Computed properties of LaIrRhPt3 (Imma)

This crystal was built from LaRh2Pt3 (Cmmm; itself a constructed crystal) by replacing 50% of the Rh by Co in an ordered pattern, then replacing Co by Ir.

r2SCAN: meta-GGA DFT (our DFT code), gave the structure
HSE06: hybrid DFT (our DFT code), relaxed for itself
PBEsol: plane-wave DFT (our DFT code), relaxed for itself
SevenNet-l3i5: machine-learned potential, relaxed for itself

Computing times, on virtual CPUs of a shared AMD EPYC server
Method | k-points | One run
r2SCAN (our DFT code) | 7×7×7 | 2.6 min on 1 CPU
PBEsol (our DFT code) | 7×7×7 | 1.9 min on 1 CPU
r2SCAN+rVV10 (our DFT code) | 7×7×7 | 63 s on 2 CPUs
mBEEF (VASP) | 7×7×7 | not given
HSE06 (our DFT code) | 7×7×7 | 61 s on 16 CPUs
SevenNet-l3i5 | n/a | under 1 s on 1 CPU
One run is the wall time to compute the 12-atom cell from scratch, at fixed geometry with those k-points, plus any analysis of its bands, orbitals and charges, which differs between methods.

HSE06 tends to make a metal's bands too wide and its moments too large, so a GGA is often nearer to measurement. The density of states is a broadened average over interpolated bands, and can be 20% or more from the value at the Fermi level itself.

The crystal is orthorhombic (Imma). Its primitive cell in fractional coordinates:
a, b, c = 5.34, 6.937, 6.937 Å; α, β, γ = 85.23°, 112.64°, 112.64°
Ir 0 0 0.5
Ir 0 0.5 0
Rh 0.5 0.5 0
Rh 0.5 0 0.5
La 0 0 0
La 0.5 0.5 0.5
Pt 0.7582 0.25 0.25
Pt 0.2418 0.75 0.75
Pt 0.5 0.17 0.83
Pt 0 0.67 0.33
Pt 0.5 0.83 0.17
Pt 0 0.33 0.67

Property | r2SCAN | HSE06 | PBEsol | SevenNet-l3i5
Formation energy (eV/atom) | −0.666 | −0.699 | −0.569 | −0.611
Volume per atom (Å³) | 18.19 | 18.00 | 17.81 | 18.69
Bulk modulus (GPa) | 203 | n/a | 212 | 186
Density of states within 0.4 eV of E_F (states/eV per atom) | 0.70 | 0.51 | 0.75 | n/a
Shear modulus (GPa) | 86 | n/a | 94 | 66
Debye temperature from elasticity (K) | 299 | n/a | 310 | 264
Highest phonon at Γ (cm⁻¹) | n/a | n/a | 247 | 226

It has no band gap in r2SCAN, and the states at the Fermi level are mainly Pt d, Ir d and Rh d. It has none in HSE06 either.

At 0 K, PBEsol finds no imaginary vibration at the zone centre.